Relaxed structures: Cmcm DyCl3(001) on R-3m Ba3Nb2O8(01-12)

4 cells of DyCl3(001) on 2 of Ba3Nb2O8(01-12), with [100] along [01-1-1]; the film is strained by +4.8% and +1.8% in the plane and −2.0% along its normal. The learned potential PET-MAD placed the film on the substrate, for up to three pairs of terminations. DFT then relaxed up to 6 Å on each side of the interface, with the rest of the substrate held and the rest of the film rigid, and the same atoms of each slab alone.

The interface (24 Ba, 60 Cl, 20 Dy, 16 Nb and 64 O atoms), relaxed in r2SCAN+rVV10:
184
Lattice="0 7.9162 0 -12.0121 0 0 0 0 53.76" pbc="T T F"
O -6.554 5.894 7.279
O -0.548 5.894 7.279
Ba -8.877 4.947 7.855
Ba -2.871 4.947 7.855
O -6.55 0.849 8.246
O -0.544 0.849 8.246
Nb -6.055 7.051 8.612
Nb -0.049 7.051 8.612
O -10.221 6.821 9.08
O -4.215 6.821 9.08
O -10.353 3.398 9.444
O -4.346 3.398 9.444
O -7.542 3.59 9.576
O -1.536 3.59 9.576
Ba -8.752 1.135 9.722
Ba -2.746 1.135 9.722
O -7.221 6.671 10.023
O -1.215 6.671 10.023
Nb -11.928 3.256 10.428
Nb -5.923 3.256 10.428
O -6.07 1.651 11.325
O -0.064 1.651 11.325
Ba -8.991 5.156 11.47
Ba -2.985 5.156 11.47
O -11.775 4.549 11.743
O -5.769 4.549 11.743
O -9.079 7.822 12.08
O -3.073 7.822 12.08
Ba -6.01 7.215 12.435
Ba -0.004 7.215 12.435
O -8.968 2.883 12.635
O -2.962 2.883 12.635
Nb -9.009 1.216 13.401
Nb -3.003 1.216 13.401
O -10.517 5.683 14.113
O -7.501 5.683 14.113
O -4.511 5.683 14.113
O -1.495 5.683 14.113
Ba -6.006 3.359 14.285
Ba 0 3.359 14.285
O -10.517 1.036 14.457
O -7.501 1.036 14.457
O -4.511 1.036 14.457
O -1.495 1.036 14.457
Nb -9.009 5.503 15.169
Nb -3.003 5.503 15.169
O -9.009 3.849 15.975
O -3.003 3.849 15.975
Ba -6.006 7.45 16.149
Ba 0 7.45 16.149
O -9.009 6.827 16.461
O -3.003 6.827 16.461
O -6.006 2.17 16.785
O 0 2.17 16.785
Ba -9.009 1.547 17.097
Ba -3.003 1.547 17.097
O -6.006 5.148 17.271
O 0 5.148 17.271
Nb -6.006 3.494 18.076
Nb 0 3.494 18.076
O -10.504 0.045 18.788
O -7.514 0.045 18.788
O -4.498 0.045 18.788
O -1.508 0.045 18.788
Ba -9.009 5.638 18.961
Ba -3.003 5.638 18.961
O -10.504 3.314 19.133
O -7.514 3.314 19.133
O -4.498 3.314 19.133
O -1.508 3.314 19.133
Nb -6.006 7.781 19.845
Nb 0 7.781 19.845
O -0.133 6.076 20.487
O -5.899 6.121 20.607
Ba -9 1.739 20.784
Ba -3.004 1.829 20.915
O -0.012 1.12 21.245
O -5.992 1.166 21.18
O -8.995 7.132 21.325
O -9.163 4.354 21.548
O -2.934 4.468 21.454
Ba -11.955 3.879 21.742
Ba -6.094 3.853 21.738
O -3.139 7.455 22.204
Nb -9.098 5.853 22.661
Nb -3.066 5.71 22.82
O -7.678 2.327 23.422
O -7.441 5.504 23.481
O -10.789 5.644 23.459
Ba -5.979 7.768 23.473
O -4.685 5.375 23.632
O -1.612 2.404 23.664
Ba -0.19 7.906 23.715
O -4.502 2.19 23.786
O -1.534 5.586 23.846
O -10.615 2.306 24.01
O -8.902 7.788 24.032
Nb -8.972 1.628 24.525
Nb -2.991 2.156 24.854
Ba -6.348 4.039 25.279
Ba -0.11 4.13 25.343
O -2.418 0.57 25.729
O -2.769 3.612 26.032
O -8.203 2.233 26.179
Cl -9.366 5.108 26.163
Cl -4.369 6.124 26.646
Cl -10.455 0.376 26.775
Cl -4.94 1.69 26.801
Dy -2.902 0.178 27.828
Cl -1.093 6 27.816
Cl -1.084 2.233 28.097
Dy -3.053 4.122 28.141
Cl -7.16 7.796 28.095
Dy -8.713 2.035 28.191
Cl -7.046 4.222 28.344
Dy -9.081 6.141 28.459
Cl -10.27 3.974 29.508
Cl -4.092 2.121 29.71
Cl -4.101 6.141 29.715
Cl -10.214 0.201 29.843
Cl -1.74 0.14 30.786
Cl -7.71 2.106 30.825
Cl -1.75 4.145 30.79
Cl -7.781 6.048 30.862
Dy -9.039 0.141 32.352
Cl -4.833 0.146 32.351
Cl -10.839 2.125 32.351
Dy -3.033 2.12 32.352
Dy -9.039 4.099 32.352
Cl -4.833 4.104 32.351
Cl -10.839 6.083 32.351
Dy -3.033 6.078 32.352
Cl -1.717 0.155 33.882
Cl -7.723 2.134 33.882
Cl -1.717 4.113 33.882
Cl -7.723 6.092 33.882
Cl -10.116 0.149 34.971
Cl -4.11 2.128 34.971
Cl -10.116 4.107 34.971
Cl -4.11 6.086 34.971
Cl -7 0.154 36.502
Dy -2.789 0.157 36.501
Dy -8.795 2.136 36.501
Cl -0.994 2.133 36.502
Cl -7 4.112 36.502
Dy -2.789 4.115 36.501
Dy -8.795 6.095 36.501
Cl -0.994 6.091 36.502
Cl -10.116 0.147 38.03
Cl -4.11 2.126 38.03
Cl -10.116 4.105 38.03
Cl -4.11 6.085 38.03
Cl -1.718 0.153 39.12
Cl -7.724 2.132 39.12
Cl -1.718 4.111 39.12
Cl -7.724 6.09 39.12
Cl -4.833 0.146 40.649
Cl -10.839 2.125 40.649
Cl -4.833 4.104 40.649
Cl -10.839 6.083 40.649
Dy -9.039 0.141 40.65
Dy -3.033 2.12 40.65
Dy -9.039 4.099 40.65
Dy -3.033 6.078 40.65
Cl -1.718 0.142 42.189
Cl -7.724 2.121 42.189
Cl -1.718 4.1 42.189
Cl -7.724 6.079 42.189
Cl -10.115 0.143 43.277
Cl -4.109 2.122 43.277
Cl -10.115 4.102 43.277
Cl -4.109 6.081 43.277
Dy -2.814 0.145 44.791
Dy -8.82 2.124 44.791
Dy -2.814 4.103 44.791
Dy -8.82 6.082 44.791
Cl -6.957 0.143 44.896
Cl -0.951 2.122 44.896
Cl -6.957 4.101 44.896
Cl -0.951 6.08 44.896
Cl -9.779 0.143 46.437
Cl -3.773 2.122 46.437
Cl -9.779 4.101 46.437
Cl -3.773 6.08 46.437

The strained slab of Cmcm DyCl3(001) alone (60 Cl and 20 Dy atoms), relaxed in r2SCAN+rVV10:
80
Lattice="0 7.9162 0 -12.0121 0 0 0 0 33.6" pbc="T T F"
Cl -9.767 0.144 6.895
Cl -3.76 2.123 6.895
Cl -9.767 4.102 6.895
Cl -3.76 6.081 6.895
Cl -6.94 0.143 8.427
Cl -0.934 2.122 8.427
Cl -6.94 4.101 8.427
Cl -0.934 6.08 8.427
Dy -2.81 0.144 8.529
Dy -8.816 2.123 8.529
Dy -2.81 4.102 8.529
Dy -8.816 6.081 8.529
Cl -10.107 0.143 10.044
Cl -4.101 2.122 10.044
Cl -10.107 4.102 10.044
Cl -4.101 6.081 10.044
Cl -1.712 0.143 11.113
Cl -7.719 2.122 11.113
Cl -1.712 4.101 11.113
Cl -7.719 6.08 11.113
Dy -9.034 0.143 12.651
Cl -4.827 0.147 12.65
Cl -10.833 2.126 12.65
Dy -3.028 2.122 12.651
Dy -9.034 4.101 12.651
Cl -4.827 4.105 12.65
Cl -10.833 6.084 12.65
Dy -3.028 6.08 12.651
Cl -1.711 0.156 14.18
Cl -7.717 2.135 14.18
Cl -1.711 4.114 14.18
Cl -7.717 6.093 14.18
Cl -10.11 0.15 15.27
Cl -4.104 2.129 15.27
Cl -10.11 4.108 15.27
Cl -4.104 6.087 15.27
Cl -6.995 0.156 16.801
Dy -2.784 0.159 16.8
Dy -8.79 2.138 16.8
Cl -0.988 2.135 16.801
Cl -6.995 4.114 16.801
Dy -2.784 4.117 16.8
Dy -8.79 6.096 16.8
Cl -0.988 6.093 16.801
Cl -10.111 0.149 18.328
Cl -4.104 2.128 18.328
Cl -10.111 4.107 18.328
Cl -4.104 6.086 18.328
Cl -1.713 0.154 19.419
Cl -7.719 2.133 19.419
Cl -1.713 4.112 19.419
Cl -7.719 6.092 19.419
Dy -9.034 0.143 20.949
Cl -4.827 0.147 20.948
Cl -10.833 2.126 20.948
Dy -3.028 2.122 20.949
Dy -9.034 4.101 20.949
Cl -4.827 4.105 20.948
Cl -10.833 6.084 20.948
Dy -3.028 6.08 20.949
Cl -1.712 0.143 22.488
Cl -7.718 2.122 22.488
Cl -1.712 4.101 22.488
Cl -7.718 6.08 22.488
Cl -10.109 0.145 23.576
Cl -4.103 2.124 23.576
Cl -10.109 4.103 23.576
Cl -4.103 6.082 23.576
Dy -2.809 0.146 25.09
Dy -8.815 2.125 25.09
Dy -2.809 4.104 25.09
Dy -8.815 6.083 25.09
Cl -6.951 0.144 25.195
Cl -0.945 2.123 25.195
Cl -6.951 4.102 25.195
Cl -0.945 6.081 25.195
Cl -9.774 0.144 26.736
Cl -3.768 2.123 26.736
Cl -9.774 4.103 26.736
Cl -3.768 6.082 26.736
